Relaxed surfaces of Zr2I7Rb3 (P2/m)

Miller indices refer to the conventional cell with roughly a = 7.0 Å, b = 7.4 Å, c = 36.6 Å, beta = 90.7°. A slab's termination, or an adsorbate's site, needn't be the most stable one. Unless it was free, the lattice is the bulk crystal's, which may come from another functional.

A (103) slab (56 I, 24 Rb and 16 Zr atoms), relaxed in r2SCAN+rVV10:
96
Lattice="7.4195 0 0 0 42.5573 0 0 0 28.2149" pbc="T T F"
I 1.855 23.716 7.957
I 5.564 23.716 7.957
I 1.855 27.905 8.034
I 5.564 27.905 8.034
I 3.71 6.237 8.385
I 0 40.445 8.428
Rb 0 6.261 8.475
I 0 14.779 8.461
Rb 3.71 40.514 8.513
Rb 3.71 14.772 8.559
Zr 0 25.8 8.816
Zr 3.71 25.8 8.817
I 3.71 1.124 10.124
Rb 3.71 9.344 10.146
I 0 9.407 10.098
Rb 0 1.025 10.188
Rb 0 17.79 10.339
I 3.71 17.872 10.281
Zr 1.857 24.341 10.88
Zr 5.563 24.341 10.88
I 0 34.761 10.862
I 0 30.647 11.038
I 3.71 30.648 11.044
I 0 22.002 11.138
I 3.71 22.024 11.14
I 3.71 34.864 11.135
Rb 3.71 4.452 11.547
Rb 0 12.747 11.496
I 3.71 12.739 11.54
I 0 4.422 11.585
I 0 26.533 11.574
I 3.71 26.534 11.575
Rb 0 38.818 11.639
I 3.71 38.918 11.686
Zr 1.86 32.746 11.864
Zr 5.559 32.746 11.864
Rb 0 7.697 13.313
I 3.71 7.655 13.341
I 0 15.867 13.362
Rb 3.71 15.919 13.399
I 0 42.017 13.438
Rb 3.71 42.086 13.404
I 1.863 19.546 13.598
I 5.556 19.546 13.598
Zr 0 31.338 13.946
I 1.851 24.058 13.968
I 5.569 24.058 13.968
Zr 3.71 31.326 13.964
I 1.851 29.016 14.247
I 5.569 29.016 14.247
Zr 0 21.737 14.269
Zr 3.71 21.748 14.251
I 1.863 33.528 14.617
I 5.556 33.528 14.617
Rb 3.71 10.988 14.811
I 0 11.057 14.777
Rb 3.71 37.155 14.816
Rb 0 2.82 14.902
I 3.71 2.862 14.874
I 0 37.207 14.853
Zr 1.86 20.328 16.351
Zr 5.559 20.328 16.351
I 3.71 14.156 16.529
I 0 6.095 16.63
Rb 0 14.256 16.575
I 0 26.541 16.641
I 3.71 26.541 16.64
Rb 3.71 6.065 16.668
Rb 0 40.327 16.719
I 3.71 40.335 16.675
I 3.71 18.21 17.079
I 0 31.072 17.077
I 3.71 31.051 17.075
I 0 22.427 17.177
I 3.71 22.426 17.171
Zr 1.857 28.733 17.335
Zr 5.563 28.733 17.335
I 0 18.313 17.353
I 3.71 35.202 17.934
Rb 0 35.285 17.876
Rb 0 9.492 18.027
I 0 1.11 18.117
Rb 3.71 1.173 18.069
I 3.71 9.393 18.09
Zr 0 27.274 19.399
Zr 3.71 27.274 19.398
Rb 0 4.256 19.739
Rb 3.71 12.56 19.702
Rb 3.71 38.303 19.656
I 3.71 4.28 19.83
I 0 12.629 19.787
I 0 38.295 19.754
I 1.855 25.169 20.181
I 5.564 25.169 20.181
I 1.855 29.358 20.258
I 5.564 29.358 20.258
